Relaxed structures from a DFT study of the gas-phase reaction MoO2Br2 + HOSiH2OSiH2OH → MoO(OSiH2OSiH2OH)(OH)Br2; second reactant: a molecular model of a pair of neighbouring silanols, surface modeled: silica

They can include metastable forms and fragments. Learned potentials proposed many of the starting structures.

A free molecule (2 Br, 6 H, 1 Mo, 5 O and 2 Si atoms, singlet), relaxed in ωB97X-D3(BJ):
16
pbc="F F F"
Mo 1.065 -0.558 1.309
Br 3.309 -0.665 0.156
Br 0.506 -2.362 -0.333
O 1.555 1.146 1.836
H 1.64 1.841 1.168
O 1.408 -1.44 2.64
O -0.764 -0.31 1.417
Si -2.129 -0.389 0.486
H -3.148 0.436 1.167
H -2.552 -1.793 0.339
O -1.81 0.28 -0.97
Si -0.522 0.69 -1.867
H -0.195 -0.322 -2.891
H -0.779 2.012 -2.475
O 0.773 0.84 -0.81
H 1.642 0.596 -1.171

The reactants' complex (2 Br, 6 H, 1 Mo, 5 O and 2 Si atoms, singlet), relaxed in ωB97X-D3(BJ):
16
pbc="F F F"
Mo 2.073 -0.648 0.85
Br 2.203 1.623 0.013
Br 2.693 -2.76 -0.206
O 3.329 -0.574 1.924
O 0.725 -0.845 1.807
O -2.101 -0.471 1.177
H -1.322 -0.872 1.584
Si -1.933 1.098 0.739
H -1.105 1.845 1.715
H -3.289 1.663 0.593
O -1.187 1.229 -0.725
Si -0.383 0.364 -1.819
H 0.439 1.253 -2.655
H -1.284 -0.482 -2.636
O 0.624 -0.751 -1.042
H 0.521 -1.671 -1.317
